ZnAuAlTe4 (I-4)

This crystal was built from ZnInAlTe4 (I-4; itself a constructed crystal) by replacing In by Au.

We optimised the atoms and lattice with plane-wave r2SCAN in VASP, keeping the symmetry. For comparison we relaxed it with PBEsol (GPAW) and the machine-learned potential PET-OMAD-S.

Computing times, on virtual CPUs of a shared AMD EPYC server
Method | k-points | One run
r2SCAN (VASP) | 8×8×8 | not given
r2SCAN (GPAW) | 8×8×8 | 12 min on 8 CPUs
PBEsol (GPAW) | 8×8×8 | 4.2 min on 6 CPUs
HSE06 (VASP) | 4×4×4 | not given
PET-OMAD-S | n/a | under 1 s on 1 CPU
One run is the wall time to compute the 7-atom cell from scratch, at fixed geometry with those k-points, plus any analysis of its bands, orbitals and charges, which differs between methods.

A machine-learned potential finds that this structure, once disturbed, distorts and gains at least 29 meV per atom. The density of states is a broadened average over interpolated bands, and can be 20% or more from the value at the Fermi level itself.

Property | r2SCAN | PBEsol | PET-OMAD-S
Formation energy (eV/atom) | −0.252 | −0.155 | −0.147
Volume per atom (Å³) | 30.20 | 28.59 | 28.57
Bulk modulus (GPa) | n/a | n/a | 39
Density of states at E_F (states/eV per atom) | 0.78 | 0.73 | n/a

It has no band gap in r2SCAN, and the states at the Fermi level are mainly Te p.

At 0 K, PET-OMAD-S finds no imaginary vibration in a supercell of 56 atoms.

The crystal is tetragonal, I-4 (No. 82), with a = 5.948 Å, c = 11.954 Å. Its sites are Al 2d (1/2, 0, 1/4); Zn 2a (0, 0, 0); Au 2b (0, 0, 1/2); Te 8g (0.228, 0.265, 0.1369).